Relaxed surfaces of AlW3 (P4/nmm)

Miller indices refer to the conventional cell with roughly a = 3.1 Å, c = 12.6 Å. A slab's termination, or an adsorbate's site, needn't be the most stable one. Unless it was free, the lattice is the bulk crystal's, which may come from another functional.

A (001) slab (2 Al and 6 W atoms), relaxed in r2SCAN:
8
Lattice="3.1891 0 0 0 3.1891 0 0 0 25.4884" pbc="T T F"
Al 2.392 2.392 7.484
W 0.797 0.797 8.863
W 2.392 2.392 10.369
W 0.797 0.797 11.997
W 2.392 2.392 13.492
W 0.797 0.797 15.119
W 2.392 2.392 16.625
Al 0.797 0.797 18.004
